Relaxed structures: Pnma Ir2Si(010) on Fm-3m GeTe(110)

2 cells of Ir2Si(010) on 3 of GeTe(110), with [001] along [1-1-2]; the film is strained by −2.2% and −4.8% in the plane and +3.8% along its normal. The learned potential PET-MAD placed the film on the substrate, for up to three pairs of terminations. DFT then relaxed up to 6 Å on each side of the interface, with the rest of the substrate held and the rest of the film rigid, and the same atoms of each slab alone.

The interface (33 Ge, 48 Ir, 24 Si and 33 Te atoms), relaxed in r2SCAN+rVV10:
138
Lattice="4.2036 5.9447 0 -8.4071 5.9447 0 0 0 48" pbc="T T F"
Te 0.003 2.885 7.049
Te -4.201 8.83 7.049
Te 0.002 8.83 7.049
Ge 0.003 0.172 7.342
Ge -4.2 6.117 7.342
Ge 0.003 6.117 7.342
Ge -2.098 3.04 8.936
Ge 2.106 3.04 8.936
Ge -2.098 8.985 8.936
Te -6.303 5.878 9.179
Te -2.099 5.878 9.179
Te 2.104 5.878 9.179
Te 0 2.919 11.379
Te -4.204 8.864 11.379
Te 0 8.864 11.379
Ge 0.002 0.193 11.462
Ge -4.202 6.138 11.462
Ge 0.002 6.138 11.462
Ge -2.102 2.972 13.415
Ge 2.102 2.972 13.415
Te -6.305 5.945 13.415
Te -2.102 5.945 13.415
Te 2.102 5.945 13.415
Ge -2.102 8.917 13.415
Ge 0 0 15.517
Te -4.204 2.972 15.517
Te 0 2.972 15.517
Ge -4.204 5.945 15.517
Ge 0 5.945 15.517
Te -4.204 8.917 15.517
Ge -2.102 2.972 17.619
Ge 2.102 2.972 17.619
Te -6.305 5.945 17.619
Te -2.102 5.945 17.619
Te 2.102 5.945 17.619
Ge -2.102 8.917 17.619
Ge 0 0 19.72
Te -4.204 2.972 19.72
Te 0 2.972 19.72
Ge -4.204 5.945 19.72
Ge 0 5.945 19.72
Te -4.204 8.917 19.72
Ge -2.102 2.972 21.822
Ge 2.102 2.972 21.822
Te -6.305 5.945 21.822
Te -2.102 5.945 21.822
Te 2.102 5.945 21.822
Ge -2.102 8.917 21.822
Te -0.011 2.988 23.799
Te -4.196 2.974 23.899
Te -4.165 8.916 23.877
Ge -0.163 5.82 24.032
Ge -4.24 11.741 23.966
Ge -4.17 5.815 24.104
Ge -2.083 2.795 25.903
Te 2.067 5.928 25.866
Te -2.143 5.872 26.044
Te -6.29 5.888 26.105
Ge -2.206 8.665 26.097
Ge -6.33 8.69 26.152
Te -4.081 2.906 27.914
Te 0.037 2.992 27.94
Te -4.358 9.186 27.952
Ge 3.614 6.203 28.329
Ge 0.356 6.162 28.478
Ge -5.677 5.278 28.838
Ir 2.114 6.485 30.284
Ir -7.815 5.793 30.44
Ir -3.704 2.694 30.511
Ir 0.125 2.618 30.589
Si -1.783 3.933 30.644
Si -2.465 7.494 30.588
Ir -4.518 8.99 30.603
Si 1.842 4.217 30.661
Ir -3.883 5.525 30.679
Ir -0.698 6.023 30.672
Si -5.823 7.021 30.706
Ir -1.893 9.724 30.721
Si 0.098 1.099 32.545
Si -4.221 4.039 32.627
Si 0.82 6.675 32.556
Ir -1.824 2.482 32.672
Ir 0.327 4.383 32.714
Ir 3.032 5.049 32.703
Ir -3.824 7.368 32.717
Ir -6.325 8.346 32.655
Si -3.366 9.732 32.685
Ir -2.184 5.251 32.797
Ir -6.003 5.637 32.776
Ir -1.157 7.922 32.753
Ir 0.229 2.493 34.733
Si 1.742 4.346 34.745
Ir -1.942 9.626 34.749
Ir -3.643 2.741 34.752
Si -1.618 3.972 34.758
Ir -4.009 5.485 34.806
Ir -7.86 5.734 34.755
Ir -0.419 6.05 34.779
Ir 2.263 6.658 34.783
Si -5.835 7.009 34.777
Si -2.448 7.285 34.765
Ir -4.629 9.048 34.784
Si 0.054 1.063 36.812
Ir -1.793 2.596 36.818
Si -4.15 4.035 36.812
Ir 0.337 4.372 36.838
Ir 3.022 4.948 36.819
Ir -2.146 5.321 36.837
Ir -5.997 5.569 36.818
Si 0.881 6.689 36.81
Ir -3.867 7.344 36.838
Ir -1.182 7.921 36.819
Ir -6.35 8.293 36.837
Si -3.322 9.662 36.81
Ir 0.19 2.468 38.84
Ir -4.014 5.44 38.84
Ir -0.397 6.096 38.835
Ir -4.601 9.069 38.835
Ir -3.673 2.73 38.863
Si -1.651 3.999 38.926
Si 1.747 4.348 38.924
Ir -7.877 5.702 38.863
Ir 2.271 6.678 38.864
Si -5.855 6.971 38.926
Si -2.456 7.321 38.924
Ir -1.933 9.651 38.864
Ir -1.822 2.549 40.901
Ir 0.381 4.338 40.889
Ir 3.054 4.993 40.902
Ir -2.098 5.29 40.892
Ir -6.026 5.521 40.901
Ir -3.823 7.311 40.889
Ir -1.149 7.965 40.902
Ir -6.301 8.262 40.892
Si 0.11 1.131 40.997
Si -4.093 4.104 40.997
Si 0.828 6.616 40.994
Si -3.375 9.588 40.994

The strained slab of Pnma Ir2Si(010) alone (48 Ir and 24 Si atoms), relaxed in r2SCAN+rVV10:
72
Lattice="4.2036 5.9447 0 -8.4071 5.9447 0 0 0 24" pbc="T T F"
Si -1.729 3.943 6.742
Si 1.786 4.445 6.742
Si -5.924 6.915 6.745
Si -2.418 7.427 6.742
Ir 0.209 2.587 6.903
Ir -3.744 2.804 6.875
Ir -3.984 5.557 6.904
Ir -7.945 5.781 6.875
Ir -0.496 6.045 6.903
Ir 2.182 6.727 6.874
Ir -4.691 9.019 6.903
Ir -2.016 9.707 6.874
Si 0.052 1.089 8.859
Ir -1.78 2.6 8.936
Si -4.15 4.061 8.859
Ir 0.361 4.368 8.931
Ir 3.034 4.949 8.935
Ir -2.122 5.314 8.933
Ir -5.982 5.573 8.938
Si 0.865 6.698 8.857
Ir -3.842 7.34 8.93
Ir -1.17 7.921 8.937
Ir -6.326 8.286 8.927
Si -3.337 9.672 8.859
Ir 0.211 2.508 10.977
Ir -3.636 2.761 10.953
Si -1.621 4.019 10.965
Si 1.75 4.327 10.964
Ir -3.993 5.481 10.978
Ir -7.839 5.734 10.953
Ir -0.418 6.077 10.978
Ir 2.264 6.646 10.952
Si -5.825 6.992 10.964
Si -2.454 7.299 10.965
Ir -4.622 9.049 10.977
Ir -1.94 9.618 10.953
Si 0.065 1.067 13.015
Ir -1.782 2.6 13.022
Si -4.138 4.039 13.015
Ir 0.348 4.376 13.042
Ir 3.033 4.952 13.023
Ir -2.135 5.325 13.041
Ir -5.985 5.573 13.022
Si 0.893 6.693 13.014
Ir -3.856 7.348 13.042
Ir -1.17 7.925 13.023
Ir -6.339 8.298 13.041
Si -3.311 9.666 13.014
Ir 0.201 2.472 15.044
Ir -4.003 5.444 15.044
Ir -0.386 6.1 15.04
Ir -4.589 9.073 15.04
Ir -3.662 2.734 15.067
Si -1.64 4.003 15.13
Si 1.758 4.353 15.128
Ir -7.865 5.706 15.067
Ir 2.282 6.682 15.068
Si -5.844 6.975 15.13
Si -2.445 7.325 15.128
Ir -1.922 9.655 15.068
Ir -1.811 2.553 17.105
Ir 0.392 4.342 17.093
Ir 3.065 4.997 17.106
Ir -2.087 5.294 17.096
Ir -6.014 5.525 17.105
Ir -3.812 7.315 17.093
Ir -1.138 7.969 17.106
Ir -6.29 8.266 17.096
Si 0.121 1.135 17.201
Si -4.082 4.108 17.201
Si 0.839 6.62 17.198
Si -3.364 9.592 17.198
